Relaxed structures: Im-3m Li(100) on Fd-3m LuIr2(100)

9 cells of Li(100) on 4 of LuIr2(100), with [010] along [011]; the film is strained by +0.8% and +0.8% in the plane and −1.2% along its normal. The learned potential PET-MAD placed the film on the substrate, for up to three pairs of terminations. DFT then relaxed up to 6 Å on each side of the interface, with the rest of the substrate held and the rest of the film rigid, and the same atoms of each slab alone.

The interface (Ir56Li63Lu28), relaxed in r2SCAN+rVV10:
147
Lattice="10.5085 0 0 0 10.5085 0 0 0 36" pbc="T T F"
Lu 5.242 2.625 6.507
Lu 10.496 2.625 6.507
Lu 5.242 7.879 6.507
Lu 10.496 7.879 6.507
Ir 2.631 4.031 7.248
Ir 7.885 4.031 7.248
Ir 2.631 9.285 7.248
Ir 7.885 9.285 7.248
Ir 2.629 1.216 7.251
Ir 7.883 1.216 7.251
Ir 2.629 6.47 7.251
Ir 7.883 6.47 7.251
Lu 5.246 5.251 8.296
Lu 10.5 5.251 8.296
Lu 5.246 10.505 8.296
Lu 10.5 10.505 8.296
Ir 1.318 2.627 9.065
Ir 3.913 2.628 9.088
Ir 6.572 2.627 9.065
Ir 9.167 2.628 9.088
Ir 1.318 7.881 9.065
Ir 3.913 7.883 9.088
Ir 6.572 7.881 9.065
Ir 9.167 7.883 9.088
Lu 2.621 5.252 10.071
Lu 7.875 5.252 10.071
Lu 2.621 10.506 10.071
Lu 7.875 10.506 10.071
Ir 0.002 1.31 10.94
Ir 5.257 1.31 10.94
Ir 0.001 3.935 10.945
Ir 5.255 3.935 10.945
Ir 0.002 6.564 10.94
Ir 5.257 6.564 10.94
Ir 0.001 9.189 10.945
Ir 5.255 9.189 10.945
Lu 2.627 2.627 11.881
Lu 7.881 2.627 11.881
Lu 2.627 7.881 11.881
Lu 7.881 7.881 11.881
Ir 1.314 0 12.81
Ir 3.941 0 12.81
Ir 6.568 0 12.81
Ir 9.195 0 12.81
Ir 1.314 5.254 12.81
Ir 3.941 5.254 12.81
Ir 6.568 5.254 12.81
Ir 9.195 5.254 12.81
Lu 0.003 2.632 13.742
Lu 5.253 2.632 13.742
Lu 0.003 7.873 13.742
Lu 5.253 7.874 13.742
Ir 2.628 1.31 14.677
Ir 7.882 1.316 14.67
Ir 2.628 3.942 14.666
Ir 7.885 3.938 14.656
Ir 2.629 6.561 14.669
Ir 7.881 6.566 14.66
Ir 2.629 9.194 14.675
Ir 7.884 9.188 14.667
Lu 5.249 -0.001 15.539
Lu 0.005 10.507 15.539
Lu 0.008 5.253 15.56
Lu 5.247 5.254 15.56
Ir 1.322 2.648 16.554
Ir 3.932 2.648 16.556
Ir 6.572 2.647 16.55
Ir 9.189 2.644 16.554
Ir 1.321 7.859 16.554
Ir 3.932 7.86 16.556
Ir 6.572 7.864 16.552
Ir 9.19 7.863 16.552
Lu 7.881 -0.001 17.349
Lu 2.627 5.255 17.424
Lu 7.881 5.255 17.386
Lu 2.627 10.507 17.375
Ir 0.011 1.232 18.287
Ir 5.246 1.236 18.288
Ir 0.001 4.019 18.337
Ir 5.254 4.024 18.334
Ir 0 6.487 18.339
Ir 5.254 6.493 18.342
Ir 0.011 9.273 18.289
Ir 5.242 9.277 18.288
Li 7.875 2.644 18.914
Li 7.884 7.863 18.914
Li 2.626 2.624 18.973
Li 2.62 7.886 18.975
Li 6.528 10.507 20.211
Li 9.231 10.503 20.209
Li 4.003 0.024 20.378
Li 9.207 5.24 20.444
Li 6.554 5.261 20.446
Li 1.248 10.505 20.379
Li 0.142 2.556 20.493
Li 5.122 2.568 20.49
Li 1.22 5.249 20.479
Li 4.032 5.251 20.479
Li 0.139 7.945 20.499
Li 5.09 7.957 20.503
Li 7.884 2.077 21.693
Li 7.868 8.406 21.687
Li 2.627 3.306 22.618
Li 2.619 7.144 22.632
Li 2.625 10.469 22.963
Li 6.026 10.492 22.978
Li 9.727 10.484 22.977
Li 6.006 3.634 23.058
Li 9.756 3.634 23.059
Li 6.001 6.829 23.055
Li 9.743 6.829 23.053
Li 0.871 1.727 24.649
Li 4.374 1.727 24.649
Li 7.877 1.727 24.649
Li 0.871 5.23 24.649
Li 4.374 5.23 24.649
Li 7.877 5.23 24.649
Li 0.871 8.732 24.649
Li 4.374 8.732 24.649
Li 7.877 8.732 24.649
Li 2.622 3.482 26.314
Li 6.125 3.482 26.314
Li 9.628 3.482 26.314
Li 2.622 6.985 26.314
Li 6.125 6.985 26.314
Li 9.628 6.985 26.314
Li 2.622 10.488 26.314
Li 6.125 10.488 26.314
Li 9.628 10.488 26.314
Li 0.873 1.738 27.962
Li 4.376 1.738 27.962
Li 7.878 1.738 27.962
Li 0.873 5.241 27.962
Li 4.376 5.241 27.962
Li 7.878 5.241 27.962
Li 0.873 8.744 27.962
Li 4.376 8.744 27.962
Li 7.878 8.744 27.962
Li 2.624 3.492 29.787
Li 6.127 3.492 29.787
Li 9.63 3.492 29.787
Li 2.624 6.995 29.787
Li 6.127 6.995 29.787
Li 9.63 6.995 29.787
Li 2.624 10.498 29.787
Li 6.127 10.498 29.787
Li 9.63 10.498 29.787

The strained slab of Im-3m Li(100) alone (Li63), relaxed in r2SCAN+rVV10:
63
Lattice="10.5085 0 0 0 10.5085 0 0 0 24" pbc="T T F"
Li 2.628 3.475 6.712
Li 6.132 3.476 6.711
Li 9.634 3.476 6.709
Li 2.632 6.979 6.713
Li 6.136 6.975 6.714
Li 9.636 6.978 6.712
Li 2.626 10.483 6.721
Li 6.131 10.48 6.716
Li 9.635 10.482 6.718
Li 0.874 1.729 8.589
Li 4.383 1.727 8.588
Li 7.883 1.726 8.588
Li 0.878 5.225 8.586
Li 4.381 5.224 8.586
Li 7.887 5.222 8.586
Li 0.877 8.723 8.589
Li 4.382 8.725 8.589
Li 7.884 8.725 8.588
Li 2.63 3.471 10.344
Li 6.133 3.473 10.345
Li 9.636 3.471 10.346
Li 2.63 6.972 10.344
Li 6.134 6.97 10.342
Li 9.634 6.971 10.345
Li 2.629 10.478 10.339
Li 6.133 10.476 10.341
Li 9.635 10.476 10.342
Li 0.878 1.715 11.99
Li 4.381 1.715 11.99
Li 7.884 1.715 11.99
Li 0.878 5.218 11.99
Li 4.381 5.218 11.99
Li 7.884 5.218 11.99
Li 0.878 8.721 11.99
Li 4.381 8.721 11.99
Li 7.884 8.721 11.99
Li 2.63 3.471 13.655
Li 6.133 3.471 13.655
Li 9.635 3.471 13.655
Li 2.63 6.974 13.655
Li 6.133 6.974 13.655
Li 9.635 6.974 13.655
Li 2.63 10.476 13.655
Li 6.133 10.476 13.655
Li 9.635 10.476 13.655
Li 0.88 1.727 15.303
Li 4.383 1.727 15.303
Li 7.886 1.727 15.303
Li 0.88 5.23 15.303
Li 4.383 5.23 15.303
Li 7.886 5.23 15.303
Li 0.88 8.732 15.303
Li 4.383 8.732 15.303
Li 7.886 8.732 15.303
Li 2.631 3.481 17.128
Li 6.134 3.481 17.128
Li 9.637 3.481 17.128
Li 2.631 6.984 17.128
Li 6.134 6.984 17.128
Li 9.637 6.984 17.128
Li 2.631 10.486 17.128
Li 6.134 10.486 17.128
Li 9.637 10.486 17.128

The interface (Ir56Li63Lu28), relaxed in r2SCAN+rVV10:
147
Lattice="10.5085 0 0 0 10.5085 0 0 0 36" pbc="T T F"
Ir 2.632 0.836 6.523
Ir 7.887 0.836 6.523
Ir 2.632 6.09 6.523
Ir 7.887 6.09 6.523
Lu 0 5.191 7.118
Lu 5.255 5.191 7.118
Lu 0 10.446 7.118
Lu 5.255 10.446 7.118
Ir 1.376 2.581 7.995
Ir 3.887 2.583 7.996
Ir 6.63 2.581 7.995
Ir 9.141 2.583 7.996
Ir 1.376 7.835 7.995
Ir 3.887 7.837 7.996
Ir 6.63 7.835 7.995
Ir 9.141 7.837 7.996
Lu 2.629 5.152 8.961
Lu 7.883 5.152 8.961
Lu 2.629 10.406 8.961
Lu 7.883 10.406 8.961
Ir 0.004 1.331 9.828
Ir 5.258 1.331 9.828
Ir 0.004 3.951 9.779
Ir 5.258 3.951 9.779
Ir 0.004 6.585 9.828
Ir 5.258 6.585 9.828
Ir 0.004 9.205 9.779
Ir 5.258 9.205 9.779
Lu 2.629 2.589 10.759
Lu 7.883 2.589 10.759
Lu 2.629 7.843 10.759
Lu 7.883 7.843 10.759
Ir 1.314 0 11.681
Ir 3.941 0 11.681
Ir 6.568 0 11.681
Ir 9.195 0 11.681
Ir 1.314 5.254 11.681
Ir 3.941 5.254 11.681
Ir 6.568 5.254 11.681
Ir 9.195 5.254 11.681
Lu 0 2.627 12.61
Lu 5.254 2.627 12.61
Lu 0 7.881 12.61
Lu 5.254 7.881 12.61
Ir 2.627 1.308 13.545
Ir 7.876 1.301 13.544
Ir 2.631 9.2 13.547
Ir 7.885 9.194 13.543
Ir 2.627 3.947 13.551
Ir 7.891 3.942 13.554
Ir 2.625 6.565 13.551
Ir 7.872 6.559 13.554
Lu 0.031 5.251 14.421
Lu 5.286 5.253 14.424
Lu 0.038 10.501 14.427
Lu 5.291 10.5 14.426
Ir 1.311 2.618 15.402
Ir 3.954 2.615 15.403
Ir 6.566 2.623 15.397
Ir 9.21 2.593 15.401
Ir 1.32 7.894 15.411
Ir 3.961 7.879 15.406
Ir 6.577 7.892 15.418
Ir 9.216 7.881 15.405
Lu 2.71 5.253 16.263
Lu 7.963 5.259 16.267
Lu 2.726 10.502 16.286
Lu 7.979 10.499 16.287
Ir 5.304 1.284 17.245
Ir 0.017 3.947 17.232
Ir 5.317 3.98 17.228
Ir 0.07 6.501 17.218
Ir 5.312 6.541 17.24
Ir 0.072 1.248 17.25
Ir 0.05 9.206 17.275
Ir 5.312 9.239 17.255
Lu 2.627 2.621 18.04
Lu 7.881 2.621 18.044
Lu 2.67 7.884 18.063
Lu 7.919 7.895 18.081
Ir 6.864 0.034 18.944
Ir 1.563 5.21 18.912
Ir 1.652 10.479 18.936
Ir 6.796 5.277 18.962
Li 4.055 5.163 19.075
Li 9.332 5.236 19.111
Li 9.397 0.007 19.231
Li 4.217 0.09 19.238
Li 0.203 7.694 19.591
Li 5.456 7.907 19.608
Li 0.106 2.626 19.672
Li 5.416 2.674 19.666
Li 2.694 6.44 20.9
Li 2.371 1.59 20.96
Li 7.777 4.009 20.974
Li 7.728 1.4 21.068
Li 7.86 6.522 21.114
Li 3.16 9.207 21.099
Li 5.373 5.446 21.188
Li 7.619 9.268 21.162
Li 0.602 9.778 21.2
Li 0.43 5.231 21.251
Li 5.386 0.404 22.228
Li 2.727 3.973 22.445
Li 5.592 7.659 22.826
Li 9.685 7.54 22.889
Li 9.466 0.482 23.046
Li 5.869 3.462 22.951
Li 9.489 3.682 23.038
Li 2.294 7.489 23.218
Li 2.357 0.326 23.307
Li 0.633 2.134 24.6
Li 4.136 2.134 24.6
Li 7.639 2.134 24.6
Li 0.633 5.636 24.6
Li 4.136 5.636 24.6
Li 7.639 5.636 24.6
Li 0.633 9.139 24.6
Li 4.136 9.139 24.6
Li 7.639 9.139 24.6
Li 2.385 0.386 26.265
Li 5.888 0.386 26.265
Li 9.39 0.386 26.265
Li 2.385 3.889 26.265
Li 5.888 3.889 26.265
Li 9.39 3.889 26.265
Li 2.385 7.392 26.265
Li 5.888 7.392 26.265
Li 9.39 7.392 26.265
Li 0.635 2.145 27.912
Li 4.138 2.145 27.912
Li 7.641 2.145 27.912
Li 0.635 5.648 27.912
Li 4.138 5.648 27.912
Li 7.641 5.648 27.912
Li 0.635 9.151 27.912
Li 4.138 9.151 27.912
Li 7.641 9.151 27.912
Li 2.386 0.396 29.738
Li 5.889 0.396 29.738
Li 9.392 0.396 29.738
Li 2.386 3.899 29.738
Li 5.889 3.899 29.738
Li 9.392 3.899 29.738
Li 2.386 7.402 29.738
Li 5.889 7.402 29.738
Li 9.392 7.402 29.738
